Relaxed structures: F-43m CuI(100) on Pm-3m TlCl(100)

8 cells of CuI(100) on 10 of TlCl(100), with [001] along [01-3]; the film is strained by +0.3% and +0.3% in the plane and −0.3% along its normal. The learned potential PET-MAD placed the film on the substrate, for up to three pairs of terminations. DFT then relaxed up to 6 Å on each side of the interface, with the rest of the substrate held and the rest of the film rigid, and the same atoms of each slab alone.

The interface (50 Cl, 56 Cu, 56 I and 50 Tl atoms), relaxed in r2SCAN+rVV10:
212
Lattice="-3.7962 11.3886 0 -11.3886 -3.7962 0 0 0 53.76" pbc="T T F"
Tl -7.589 -0.002 6.952
Tl -11.385 3.794 6.952
Tl -3.793 3.795 6.952
Tl -15.181 7.591 6.952
Tl -7.589 7.591 6.952
Cl -9.493 -1.902 8.444
Cl -5.687 -1.891 8.446
Cl -9.483 1.905 8.446
Cl -5.696 1.894 8.444
Cl -1.891 1.905 8.446
Cl -13.279 5.702 8.446
Cl -9.493 5.69 8.444
Cl -5.687 5.702 8.446
Cl -1.9 5.69 8.444
Cl -5.696 9.487 8.444
Tl -11.389 0.003 10.132
Tl -3.796 0.003 10.132
Tl -7.592 3.799 10.132
Tl -11.389 7.595 10.132
Tl -3.796 7.595 10.132
Tl -7.594 0 10.668
Tl -0.002 0 10.668
Tl -11.391 3.797 10.668
Tl -3.798 3.797 10.668
Tl -7.594 7.593 10.668
Cl -9.491 -1.898 12.343
Cl -5.694 -1.898 12.343
Cl -9.491 1.898 12.343
Cl -5.694 1.898 12.343
Cl -1.898 1.898 12.343
Cl -13.287 5.694 12.343
Cl -9.491 5.694 12.343
Cl -5.694 5.694 12.343
Cl -1.898 5.694 12.343
Cl -5.694 9.491 12.343
Tl -11.389 0 14.241
Tl -7.592 0 14.241
Tl -3.796 0 14.241
Tl 0 0 14.241
Tl -11.389 3.796 14.241
Tl -7.592 3.796 14.241
Tl -3.796 3.796 14.241
Tl -11.389 7.592 14.241
Tl -7.592 7.592 14.241
Tl -3.796 7.592 14.241
Cl -9.491 -1.898 16.139
Cl -5.694 -1.898 16.139
Cl -9.491 1.898 16.139
Cl -5.694 1.898 16.139
Cl -1.898 1.898 16.139
Cl -13.287 5.694 16.139
Cl -9.491 5.694 16.139
Cl -5.694 5.694 16.139
Cl -1.898 5.694 16.139
Cl -5.694 9.491 16.139
Tl -11.389 0 18.037
Tl -7.592 0 18.037
Tl -3.796 0 18.037
Tl 0 0 18.037
Tl -11.389 3.796 18.037
Tl -7.592 3.796 18.037
Tl -3.796 3.796 18.037
Tl -11.389 7.592 18.037
Tl -7.592 7.592 18.037
Tl -3.796 7.592 18.037
Cl -9.505 1.884 19.943
Cl -5.699 1.894 19.934
Cl -1.887 1.905 19.937
Cl -5.689 9.481 19.946
Cl -9.482 -1.912 19.956
Cl -13.286 5.692 19.965
Cl -9.499 5.689 19.956
Cl -5.699 5.697 19.951
Cl -1.91 5.703 19.953
Cl -9.498 9.471 19.95
Tl -11.391 -0.005 21.625
Tl -3.795 -0.014 21.649
Tl -7.609 3.795 21.647
Tl -11.402 7.581 21.617
Tl -3.791 7.584 21.625
Tl -7.579 -0.007 22.164
Tl -11.402 3.79 22.203
Tl -3.82 3.785 22.16
Tl -7.598 7.577 22.178
Tl -3.793 11.381 22.183
Cl -9.488 -1.892 23.823
Cl -5.614 -1.827 23.844
Cl -9.486 1.873 23.83
Cl -1.927 1.884 23.824
Cl -9.431 5.613 23.849
Cl -5.759 5.617 23.847
Cl -1.94 5.692 23.833
Cl -5.755 9.546 23.832
Cl -5.676 1.867 23.86
Cl -13.301 5.685 23.857
Tl -11.427 -0.011 25.222
Tl -11.295 7.605 25.157
Tl -3.912 7.59 25.195
Tl -7.593 3.661 25.329
Tl -3.759 0.065 25.365
I -6.487 -0.117 28.407
I -4.644 3.483 28.396
I -10.343 1.636 28.494
I -0.748 1.767 28.48
I -8.403 5.67 28.507
I -6.493 9.137 28.459
I -12.352 7.287 28.636
I -2.552 7.449 28.602
Cu -2.54 0.156 29.169
Cu -8.563 3.253 29.19
Cu -4.38 5.843 29.208
Cu -10.532 8.913 29.221
Cu -4.609 -1.17 29.861
Cu -2.736 2.592 29.936
Cu -6.488 4.556 29.882
Cu -8.368 0.803 29.957
Cu -10.32 6.507 30.04
Cu -4.583 8.268 29.992
Cu -10.386 -3.011 30.116
Cu -12.119 2.598 30.115
I -9.325 -1.106 31.573
I -3.675 0.714 31.589
I -7.424 2.673 31.599
I -1.781 4.485 31.57
I -11.22 4.562 31.601
I -5.57 6.401 31.612
I -9.319 8.388 31.619
I -3.687 10.199 31.592
Cu -7.45 -2.105 33.08
Cu -11.246 -0.207 33.08
Cu -1.755 -0.207 33.08
Cu -5.552 1.691 33.08
Cu -9.348 3.589 33.08
Cu -13.144 5.487 33.08
Cu -3.654 5.487 33.08
Cu -7.45 7.385 33.08
I -6.501 -0.207 34.572
I -10.297 1.691 34.572
I -0.806 1.691 34.572
I -4.603 3.589 34.572
I -8.399 5.487 34.572
I -12.195 7.385 34.572
I -2.704 7.385 34.572
I -6.501 9.283 34.572
Cu -10.297 -3.054 36.064
Cu -4.603 -1.156 36.064
Cu -8.399 0.742 36.064
Cu -12.195 2.64 36.064
Cu -2.704 2.64 36.064
Cu -6.501 4.538 36.064
Cu -10.297 6.436 36.064
Cu -4.603 8.334 36.064
I -9.348 -1.156 37.555
I -3.654 0.742 37.555
I -7.45 2.64 37.555
I -11.246 4.538 37.555
I -1.755 4.538 37.555
I -5.552 6.436 37.555
I -9.348 8.334 37.555
I -3.654 10.232 37.555
Cu -7.45 -2.105 39.047
Cu -11.246 -0.207 39.047
Cu -1.755 -0.207 39.047
Cu -5.552 1.691 39.047
Cu -9.348 3.589 39.047
Cu -13.144 5.487 39.047
Cu -3.654 5.487 39.047
Cu -7.45 7.385 39.047
I -6.501 -0.207 40.539
I -10.297 1.691 40.539
I -0.806 1.691 40.539
I -4.603 3.589 40.539
I -8.399 5.487 40.539
I -12.195 7.385 40.539
I -2.704 7.385 40.539
I -6.501 9.283 40.539
Cu -10.297 -3.054 42.031
Cu -4.603 -1.156 42.031
Cu -8.399 0.742 42.031
Cu -12.195 2.64 42.031
Cu -2.704 2.64 42.031
Cu -6.501 4.538 42.031
Cu -10.297 6.436 42.031
Cu -4.603 8.334 42.031
I -9.349 -1.15 43.487
I -3.655 0.748 43.487
I -11.247 4.544 43.487
I -5.553 6.442 43.487
I -7.445 2.651 43.551
I -1.75 4.55 43.551
I -9.343 8.346 43.551
I -3.648 10.244 43.551
Cu -7.444 -2.038 45.149
Cu -1.749 -0.14 45.149
Cu -9.342 3.656 45.149
Cu -3.647 5.554 45.149
Cu -11.197 -0.155 45.152
Cu -5.503 1.743 45.152
Cu -13.095 5.539 45.152
Cu -7.401 7.437 45.152
Cu -8.752 0.045 45.834
Cu -3.058 1.943 45.834
Cu -10.65 5.739 45.834
Cu -4.956 7.637 45.834
I -6.377 -0.199 46.632
I -0.683 1.699 46.632
I -10.364 1.798 46.637
I -4.67 3.696 46.637
I -8.275 5.495 46.632
I -2.581 7.393 46.632
I -12.263 7.492 46.637
I -6.568 9.39 46.637

The strained slab of F-43m CuI(100) alone (56 Cu and 56 I atoms), relaxed in r2SCAN+rVV10:
112
Lattice="-3.7962 11.3886 0 -11.3886 -3.7962 0 0 0 32" pbc="T T F"
I -6.393 -0.145 6.923
I -10.286 1.559 6.922
I -0.699 1.752 6.923
I -4.592 3.457 6.921
I -8.293 5.547 6.924
I -12.184 7.255 6.921
I -2.598 7.445 6.923
I -6.489 9.154 6.921
Cu -8.147 -1.761 7.722
Cu -2.452 0.136 7.724
Cu -10.047 3.931 7.726
Cu -4.354 5.828 7.724
Cu -10.229 -3.08 8.402
Cu -4.534 -1.182 8.402
Cu -8.346 0.689 8.404
Cu -12.127 2.614 8.402
Cu -2.652 2.588 8.403
Cu -6.433 4.511 8.402
Cu -10.245 6.386 8.404
Cu -4.551 8.283 8.404
I -7.439 2.629 10.003
I -1.745 4.527 10.003
I -9.337 8.324 10.003
I -3.643 10.222 10.003
I -9.343 -1.166 10.063
I -3.649 0.732 10.063
I -11.241 4.528 10.063
I -5.547 6.426 10.063
Cu -7.451 -2.113 11.522
Cu -11.247 -0.215 11.522
Cu -1.756 -0.215 11.522
Cu -5.552 1.683 11.522
Cu -9.349 3.581 11.522
Cu -13.145 5.479 11.522
Cu -3.654 5.479 11.522
Cu -7.451 7.377 11.522
I -6.501 -0.215 13.014
I -10.298 1.683 13.014
I -0.807 1.683 13.014
I -4.603 3.581 13.014
I -8.4 5.479 13.014
I -12.196 7.377 13.014
I -2.705 7.377 13.014
I -6.501 9.275 13.014
Cu -10.298 -3.062 14.505
Cu -4.603 -1.164 14.505
Cu -8.4 0.734 14.505
Cu -12.196 2.632 14.505
Cu -2.705 2.632 14.505
Cu -6.501 4.53 14.505
Cu -10.298 6.428 14.505
Cu -4.603 8.326 14.505
I -9.349 -1.164 15.997
I -3.654 0.734 15.997
I -7.451 2.632 15.997
I -11.247 4.53 15.997
I -1.756 4.53 15.997
I -5.552 6.428 15.997
I -9.349 8.326 15.997
I -3.654 10.224 15.997
Cu -7.451 -2.113 17.489
Cu -11.247 -0.215 17.489
Cu -1.756 -0.215 17.489
Cu -5.552 1.683 17.489
Cu -9.349 3.581 17.489
Cu -13.145 5.479 17.489
Cu -3.654 5.479 17.489
Cu -7.451 7.377 17.489
I -6.501 -0.215 18.98
I -10.298 1.683 18.98
I -0.807 1.683 18.98
I -4.603 3.581 18.98
I -8.4 5.479 18.98
I -12.196 7.377 18.98
I -2.705 7.377 18.98
I -6.501 9.275 18.98
Cu -10.298 -3.062 20.472
Cu -4.603 -1.164 20.472
Cu -8.4 0.734 20.472
Cu -12.196 2.632 20.472
Cu -2.705 2.632 20.472
Cu -6.501 4.53 20.472
Cu -10.298 6.428 20.472
Cu -4.603 8.326 20.472
I -9.35 -1.158 21.929
I -3.656 0.74 21.929
I -11.248 4.536 21.929
I -5.554 6.434 21.929
I -7.446 2.643 21.992
I -1.751 4.542 21.992
I -9.344 8.338 21.992
I -3.649 10.236 21.992
Cu -7.444 -2.046 23.591
Cu -11.198 -0.163 23.593
Cu -1.75 -0.148 23.591
Cu -5.504 1.735 23.593
Cu -9.343 3.648 23.591
Cu -13.096 5.531 23.593
Cu -3.648 5.546 23.591
Cu -7.402 7.429 23.593
Cu -8.753 0.037 24.275
Cu -3.058 1.935 24.275
Cu -10.651 5.731 24.275
Cu -4.957 7.629 24.275
I -6.378 -0.207 25.074
I -0.684 1.691 25.074
I -10.365 1.79 25.079
I -4.671 3.688 25.079
I -8.276 5.487 25.074
I -2.582 7.386 25.074
I -12.263 7.484 25.079
I -6.569 9.382 25.079

The interface (50 Cl, 56 Cu, 56 I and 50 Tl atoms), relaxed in r2SCAN+rVV10:
212
Lattice="-3.7962 11.3886 0 -11.3886 -3.7962 0 0 0 56" pbc="T T F"
Tl -7.589 -0.002 6.718
Tl -11.385 3.794 6.718
Tl -3.793 3.795 6.718
Tl -15.181 7.591 6.718
Tl -7.589 7.591 6.718
Cl -9.493 -1.902 8.211
Cl -5.687 -1.891 8.212
Cl -9.483 1.905 8.212
Cl -5.696 1.894 8.211
Cl -1.891 1.905 8.212
Cl -13.279 5.702 8.212
Cl -9.493 5.69 8.211
Cl -5.687 5.702 8.212
Cl -1.9 5.69 8.211
Cl -5.696 9.487 8.211
Tl -11.389 0.003 9.899
Tl -3.796 0.003 9.899
Tl -7.592 3.799 9.899
Tl -11.389 7.595 9.899
Tl -3.796 7.595 9.899
Tl -7.594 0 10.434
Tl -0.002 0 10.434
Tl -11.391 3.797 10.434
Tl -3.798 3.797 10.434
Tl -7.594 7.593 10.434
Cl -9.491 -1.898 12.109
Cl -5.694 -1.898 12.109
Cl -9.491 1.898 12.109
Cl -5.694 1.898 12.109
Cl -1.898 1.898 12.109
Cl -13.287 5.694 12.109
Cl -9.491 5.694 12.109
Cl -5.694 5.694 12.109
Cl -1.898 5.694 12.109
Cl -5.694 9.491 12.109
Tl -11.389 0 14.007
Tl -7.592 0 14.007
Tl -3.796 0 14.007
Tl 0 0 14.007
Tl -11.389 3.796 14.007
Tl -7.592 3.796 14.007
Tl -3.796 3.796 14.007
Tl -11.389 7.592 14.007
Tl -7.592 7.592 14.007
Tl -3.796 7.592 14.007
Cl -9.491 -1.898 15.905
Cl -5.694 -1.898 15.905
Cl -9.491 1.898 15.905
Cl -5.694 1.898 15.905
Cl -1.898 1.898 15.905
Cl -13.287 5.694 15.905
Cl -9.491 5.694 15.905
Cl -5.694 5.694 15.905
Cl -1.898 5.694 15.905
Cl -5.694 9.491 15.905
Tl -11.389 0 17.803
Tl -7.592 0 17.803
Tl -3.796 0 17.803
Tl 0 0 17.803
Tl -11.389 3.796 17.803
Tl -7.592 3.796 17.803
Tl -3.796 3.796 17.803
Tl -11.389 7.592 17.803
Tl -7.592 7.592 17.803
Tl -3.796 7.592 17.803
Cl -9.499 -1.892 19.726
Cl -5.671 -1.886 19.698
Cl -13.264 1.902 19.731
Cl -9.481 1.892 19.734
Cl -5.693 1.905 19.702
Cl -1.897 1.914 19.741
Cl -13.289 5.69 19.689
Cl -9.474 5.687 19.717
Cl -5.669 5.694 19.732
Cl -5.682 9.491 19.712
Tl -11.39 0.033 21.444
Tl -3.8 0.002 21.369
Tl -7.542 3.77 21.411
Tl -11.384 7.589 21.388
Tl -3.762 7.615 21.357
Tl -11.408 -3.696 21.945
Tl -7.646 -0.031 21.918
Tl -11.292 3.789 21.934
Tl -7.574 7.533 21.918
Tl -3.736 3.816 21.978
Cl -5.7 1.884 23.51
Cl -13.172 5.802 23.462
Cl -9.581 9.383 23.535
Cl -5.735 9.542 23.517
Cl -13.202 1.919 23.618
Cl -9.496 -1.879 23.7
Cl -9.439 1.892 23.668
Cl -1.909 1.924 23.731
Cl -9.418 5.64 23.676
Cl -5.619 5.711 23.651
Tl -3.94 -0.097 24.947
Tl -3.691 7.77 24.877
Tl -7.459 3.777 25.048
Tl -11.354 0.027 25.134
Tl -11.352 7.54 25.061
I -8.003 -0.865 27.552
I -10.11 4.495 27.602
I -2.041 1.256 27.714
I -4.536 5.843 27.761
Cu -6.917 -1.664 29.63
Cu -9.244 -0.506 29.664
Cu -3.483 1.36 29.729
Cu -8.835 4.037 29.677
Cu -11.155 5.23 29.714
Cu -5.404 7.054 29.738
Cu -1.164 0.189 29.763
Cu -3.081 5.903 29.765
I -10.844 -2.041 30.946
I -5.194 -0.152 30.873
I -9.003 1.758 30.906
I -12.819 3.652 30.914
I -7.168 5.533 30.937
I -10.898 7.485 30.884
I -5.213 9.316 30.89
I -3.303 3.623 31.005
Cu -3.321 -1.096 32.409
Cu -7.093 0.806 32.398
Cu -10.901 2.689 32.408
Cu -1.37 2.686 32.424
Cu -5.239 4.605 32.408
Cu -9.033 6.516 32.427
Cu -12.774 8.373 32.441
Cu -3.312 8.397 32.426
I -8.054 -1.098 33.911
I -11.851 0.8 33.911
I -2.36 0.8 33.911
I -6.156 2.698 33.911
I -9.953 4.596 33.911
I -13.749 6.494 33.911
I -4.258 6.494 33.911
I -8.054 8.392 33.911
Cu -6.156 -2.047 35.403
Cu -9.953 -0.149 35.403
Cu -0.462 -0.149 35.403
Cu -4.258 1.749 35.403
Cu -8.054 3.647 35.403
Cu -11.851 5.545 35.403
Cu -2.36 5.545 35.403
Cu -6.156 7.443 35.403
I -10.902 -2.047 36.895
I -5.207 -0.149 36.895
I -9.003 1.749 36.895
I -12.8 3.647 36.895
I -3.309 3.647 36.895
I -7.105 5.545 36.895
I -10.902 7.443 36.895
I -5.207 9.341 36.895
Cu -9.003 -2.996 38.386
Cu -3.309 -1.098 38.386
Cu -7.105 0.8 38.386
Cu -10.902 2.698 38.386
Cu -1.411 2.698 38.386
Cu -5.207 4.596 38.386
Cu -9.003 6.494 38.386
Cu -3.309 8.392 38.386
I -8.054 -1.098 39.878
I -11.851 0.8 39.878
I -2.36 0.8 39.878
I -6.156 2.698 39.878
I -9.953 4.596 39.878
I -13.749 6.494 39.878
I -4.258 6.494 39.878
I -8.054 8.392 39.878
Cu -6.156 -2.047 41.37
Cu -9.953 -0.149 41.37
Cu -0.462 -0.149 41.37
Cu -4.258 1.749 41.37
Cu -8.054 3.647 41.37
Cu -11.851 5.545 41.37
Cu -2.36 5.545 41.37
Cu -6.156 7.443 41.37
I -10.902 -2.047 42.862
I -5.207 -0.149 42.862
I -9.003 1.749 42.862
I -12.8 3.647 42.862
I -3.309 3.647 42.862
I -7.105 5.545 42.862
I -10.902 7.443 42.862
I -5.207 9.341 42.862
Cu -9.013 -2.999 44.359
Cu -3.319 -1.101 44.359
Cu -7.099 0.791 44.355
Cu -10.911 2.695 44.359
Cu -1.405 2.689 44.355
Cu -5.217 4.593 44.359
Cu -8.997 6.485 44.355
Cu -3.303 8.383 44.355
I -8.06 -1.097 45.854
I -11.86 0.797 45.855
I -2.366 0.801 45.854
I -6.166 2.695 45.855
I -9.958 4.597 45.854
I -13.758 6.491 45.855
I -4.264 6.495 45.854
I -8.064 8.389 45.855
Cu -9.599 0.571 47.065
Cu -3.905 2.469 47.065
Cu -8.424 2.925 47.067
Cu -2.73 4.823 47.067
Cu -11.498 6.265 47.065
Cu -5.803 8.163 47.065
Cu -10.322 8.619 47.067
Cu -4.628 10.517 47.067
I -9.022 1.75 49.164
I -3.328 3.648 49.164
I -10.92 7.444 49.164
I -5.226 9.343 49.164

The strained slab of F-43m CuI(100) alone (56 Cu and 56 I atoms), relaxed in r2SCAN+rVV10:
112
Lattice="-3.7962 11.3886 0 -11.3886 -3.7962 0 0 0 34.56" pbc="T T F"
I -8.029 -1.085 6.514
I -2.335 0.814 6.514
I -9.927 4.61 6.514
I -4.233 6.508 6.514
Cu -6.863 -1.675 8.61
Cu -9.207 -0.504 8.606
Cu -1.168 0.224 8.61
Cu -3.513 1.394 8.606
Cu -8.761 4.02 8.61
Cu -11.106 5.19 8.606
Cu -3.067 5.918 8.61
Cu -5.411 7.088 8.606
I -10.879 -2.04 9.812
I -5.185 -0.142 9.812
I -8.983 1.757 9.81
I -12.777 3.654 9.812
I -3.288 3.655 9.81
I -7.083 5.553 9.812
I -10.881 7.451 9.81
I -5.186 9.349 9.81
Cu -7.083 0.807 11.308
Cu -10.884 2.692 11.31
Cu -1.389 2.705 11.308
Cu -5.189 4.591 11.31
Cu -8.981 6.502 11.308
Cu -12.782 8.387 11.31
Cu -3.287 8.4 11.308
Cu -7.088 10.285 11.31
I -8.038 -1.095 12.805
I -11.834 0.804 12.805
I -2.343 0.804 12.805
I -6.14 2.702 12.805
I -9.936 4.6 12.805
I -13.732 6.498 12.805
I -4.241 6.498 12.805
I -8.038 8.396 12.805
Cu -6.14 -2.044 14.297
Cu -9.936 -0.146 14.297
Cu -0.445 -0.145 14.297
Cu -4.241 1.753 14.297
Cu -8.038 3.651 14.297
Cu -11.834 5.549 14.297
Cu -2.343 5.549 14.297
Cu -6.14 7.447 14.297
I -10.885 -2.044 15.789
I -5.19 -0.145 15.789
I -8.987 1.753 15.789
I -12.783 3.651 15.789
I -3.292 3.651 15.789
I -7.089 5.549 15.789
I -10.885 7.447 15.789
I -5.19 9.345 15.789
Cu -8.987 -2.993 17.28
Cu -3.292 -1.095 17.28
Cu -7.089 0.804 17.28
Cu -10.885 2.702 17.28
Cu -1.394 2.702 17.28
Cu -5.19 4.6 17.28
Cu -8.987 6.498 17.28
Cu -3.292 8.396 17.28
I -8.038 -1.095 18.772
I -11.834 0.804 18.772
I -2.343 0.804 18.772
I -6.14 2.702 18.772
I -9.936 4.6 18.772
I -13.732 6.498 18.772
I -4.241 6.498 18.772
I -8.038 8.396 18.772
Cu -6.14 -2.044 20.264
Cu -9.936 -0.146 20.264
Cu -0.445 -0.145 20.264
Cu -4.241 1.753 20.264
Cu -8.038 3.651 20.264
Cu -11.834 5.549 20.264
Cu -2.343 5.549 20.264
Cu -6.14 7.447 20.264
I -10.885 -2.044 21.756
I -5.19 -0.145 21.756
I -8.987 1.753 21.756
I -12.783 3.651 21.756
I -3.292 3.651 21.756
I -7.089 5.549 21.756
I -10.885 7.447 21.756
I -5.19 9.345 21.756
Cu -7.082 0.794 23.249
Cu -1.388 2.692 23.249
Cu -8.981 6.489 23.249
Cu -3.286 8.387 23.249
Cu -8.996 -2.995 23.253
Cu -3.302 -1.097 23.253
Cu -10.894 2.699 23.253
Cu -5.2 4.597 23.253
I -8.043 -1.094 24.748
I -11.843 0.801 24.749
I -2.349 0.804 24.748
I -6.149 2.699 24.749
I -9.941 4.601 24.748
I -13.741 6.495 24.749
I -4.247 6.499 24.748
I -8.047 8.393 24.749
Cu -9.583 0.574 25.959
Cu -3.888 2.473 25.959
Cu -8.407 2.928 25.961
Cu -2.713 4.826 25.961
Cu -11.481 6.269 25.959
Cu -5.786 8.167 25.959
Cu -10.305 8.622 25.961
Cu -4.611 10.521 25.961
I -9.006 1.754 28.058
I -3.311 3.652 28.058
I -10.904 7.448 28.058
I -5.209 9.346 28.058
